Relaxed surfaces of OsRuZrSi (P4/nmm)

Miller indices refer to the conventional cell with roughly a = 4.4 Å, c = 6.2 Å. A slab's termination, or an adsorbate's site, needn't be the most stable one. Unless it was free, the lattice is the bulk crystal's, which may come from another functional.

A (100) slab (6 Os, 6 Ru, 6 Si and 6 Zr atoms), relaxed in r2SCAN:
24
Lattice="4.3828 0 0 0 6.2001 0 0 0 25.9571" pbc="T T F"
Zr 3.287 1.504 7.302
Ru 1.096 3.171 7.599
Si 3.287 4.668 7.583
Os 1.096 6.047 7.641
Si 1.096 1.468 9.561
Ru 3.287 3.004 9.608
Os 3.287 0.012 9.663
Zr 1.096 4.551 9.752
Zr 3.287 1.598 11.846
Ru 1.096 3.082 11.92
Si 3.287 4.721 11.91
Os 1.096 6.192 11.904
Si 1.096 1.479 14.047
Ru 3.287 3.118 14.037
Os 3.287 0.008 14.053
Zr 1.096 4.602 14.111
Zr 3.287 1.65 16.205
Ru 1.096 3.196 16.349
Os 1.096 6.188 16.294
Si 3.287 4.732 16.396
Os 3.287 0.153 18.316
Si 1.096 1.532 18.374
Ru 3.287 3.029 18.358
Zr 1.096 4.696 18.655

A (001) slab (12 Os, 12 Ru, 12 Si and 12 Zr atoms), relaxed in r2SCAN:
48
Lattice="6.1983 0 0 0 6.1983 0 0 0 33.6002" pbc="T T F"
Ru 3.099 1.55 7.791
Ru 3.099 4.649 7.791
Zr 1.414 0 8.84
Zr 4.784 3.099 8.84
Si 4.499 0 9.195
Si 1.699 3.099 9.195
Os 0 1.55 10.56
Os 3.099 1.55 10.598
Os 0 4.649 10.56
Os 3.099 4.649 10.598
Si 1.55 0 12.085
Si 4.648 3.099 12.085
Zr 4.656 0 12.199
Zr 1.542 3.099 12.199
Ru 0 1.55 13.701
Ru 3.099 1.55 13.696
Ru 0 4.649 13.701
Ru 3.099 4.649 13.696
Zr 1.551 0 15.198
Zr 4.648 3.099 15.198
Si 4.648 0 15.306
Si 1.55 3.099 15.306
Os 0 1.55 16.801
Os 3.099 1.55 16.799
Os 0 4.649 16.801
Os 3.099 4.649 16.799
Si 1.549 0 18.294
Si 4.649 3.099 18.294
Zr 4.65 0 18.403
Zr 1.548 3.099 18.403
Ru 0 1.55 19.904
Ru 3.099 1.55 19.899
Ru 0 4.649 19.904
Ru 3.099 4.649 19.899
Zr 1.557 0 21.402
Zr 4.641 3.099 21.402
Si 4.649 0 21.515
Si 1.549 3.099 21.515
Os 0 1.55 23.002
Os 3.099 1.55 23.04
Os 0 4.649 23.002
Os 3.099 4.649 23.04
Si 1.4 0 24.405
Si 4.798 3.099 24.405
Zr 4.513 0 24.76
Zr 1.685 3.099 24.76
Ru 0 1.55 25.81
Ru 0 4.649 25.81

A (112) slab (10 Os, 10 Ru, 10 Si and 10 Zr atoms), relaxed in r2SCAN:
40
Lattice="6.1983 0 0 0 8.7669 0 0 0 23.8442" pbc="T T F"
Zr 3.099 2.208 7.338
Zr 3.099 6.555 7.357
Si 0 6.566 7.6
Ru 1.472 0.009 7.658
Ru 4.726 0.009 7.658
Si 0 2.194 7.657
Os 1.403 4.377 7.663
Os 4.796 4.377 7.663
Si 3.099 0.036 9.641
Si 3.099 4.35 9.577
Os 1.597 2.19 9.705
Os 4.601 2.19 9.705
Ru 1.614 6.58 9.671
Ru 4.584 6.58 9.671
Zr 0 8.724 9.731
Zr 0 4.429 9.839
Os 1.563 0.003 11.922
Os 4.635 0.003 11.922
Si 0 2.135 11.86
Ru 1.577 4.386 11.922
Ru 4.621 4.386 11.922
Zr 3.099 6.547 11.879
Zr 3.099 2.225 11.965
Si 0 6.637 11.984
Zr 0 4.343 14.005
Zr 0 0.048 14.113
Os 1.597 6.582 14.14
Os 4.601 6.582 14.14
Ru 1.614 2.192 14.173
Ru 4.584 2.192 14.173
Si 3.099 8.736 14.204
Si 3.099 4.422 14.267
Si 0 2.206 16.244
Os 1.403 4.395 16.181
Os 4.796 4.395 16.181
Si 0 6.579 16.187
Ru 1.472 8.763 16.186
Ru 4.726 8.763 16.186
Zr 3.099 2.217 16.488
Zr 3.099 6.564 16.506

A (113) slab (24 Os, 24 Ru, 24 Si and 24 Zr atoms), relaxed in r2SCAN:
96
Lattice="11.5968 0 0 -3.3128 11.9456 0 0 0 25.3166" pbc="T T F"
Ru 10.572 1.44 7.734
Ru 9.807 4.203 7.74
Zr 0.616 3.382 7.792
Zr -1.205 9.321 7.875
Si 1.308 0.466 8.159
Si -0.299 6.243 8.16
Os 3.008 2.29 8.549
Os 2.096 5.555 8.538
Os 1.204 8.289 8.505
Os 0.335 11.438 8.514
Zr 4.658 4.505 8.622
Zr 2.95 10.469 8.594
Si 5.367 1.461 8.841
Si 3.652 7.485 8.821
Ru 7.799 0.68 9.252
Ru 7.06 3.418 9.253
Zr 8.602 5.709 9.33
Ru 6.074 6.7 9.335
Ru 5.331 9.355 9.328
Zr 7.005 11.496 9.347
Si 9.623 2.659 9.678
Si 7.843 8.62 9.794
Os -1.295 7.722 10.032
Os -2.103 10.641 10.039
Os 0.431 1.74 10.117
Os -0.385 4.697 10.114
Si 2.071 3.793 10.418
Si 0.417 9.763 10.411
Zr 2.949 0.805 10.665
Zr 1.284 6.8 10.661
Ru 4.614 2.94 10.902
Ru 3.787 5.795 10.913
Ru 2.899 8.935 10.891
Ru 2.145 11.79 10.884
Si 4.619 10.943 11.233
Si 6.268 4.948 11.271
Zr 7.039 1.939 11.368
Zr 5.316 7.927 11.437
Os 9.557 0.975 11.692
Os 8.704 4.083 11.655
Os 7.873 6.99 11.731
Os 7.026 10.019 11.762
Si 0.338 0.098 12.127
Si -1.295 6.073 12.106
Zr -0.432 3.092 12.279
Zr -2.078 9.079 12.274
Ru 2.062 2.231 12.662
Ru 1.262 5.117 12.663
Ru 0.4 8.208 12.653
Ru -0.4 11.094 12.655
Zr 3.74 4.247 13.043
Zr 2.094 10.234 13.038
Si 4.637 1.282 13.189
Si 2.957 7.253 13.211
Os 7.015 0.404 13.624
Os 6.233 3.306 13.554
Os 5.387 6.335 13.586
Os 4.555 9.242 13.662
Zr 7.943 5.399 13.879
Zr 6.22 11.387 13.948
Si 6.991 8.377 14.046
Si 8.64 2.383 14.084
Ru 11.114 1.535 14.433
Ru 10.36 4.391 14.426
Ru 9.473 7.531 14.404
Ru 8.645 10.386 14.415
Zr 2.026 0.575 14.652
Zr 0.378 6.525 14.655
Si 1.246 3.563 14.906
Si -0.409 9.533 14.898
Os 2.048 8.628 15.203
Os 1.231 11.586 15.199
Os 3.765 2.685 15.277
Os 2.957 5.603 15.284
Si 5.416 4.705 15.523
Si 3.636 10.666 15.639
Zr 6.254 1.83 15.97
Ru 7.928 3.97 15.988
Ru 7.186 6.625 15.982
Zr 4.657 7.616 15.987
Ru 8.773 0.699 16.065
Ru 6.199 9.907 16.063
Si 9.607 5.841 16.496
Si 7.892 11.864 16.475
Zr 10.309 2.857 16.722
Zr 8.601 8.82 16.694
Os 1.327 1.888 16.803
Os 0.458 5.037 16.812
Os -0.434 7.771 16.778
Os -1.346 11.036 16.768
Si 3.667 0.914 17.157
Si 1.961 7.082 17.157
Zr 2.867 4.004 17.441
Zr 1.046 9.943 17.524
Ru 3.452 9.122 17.577
Ru 2.687 11.886 17.582
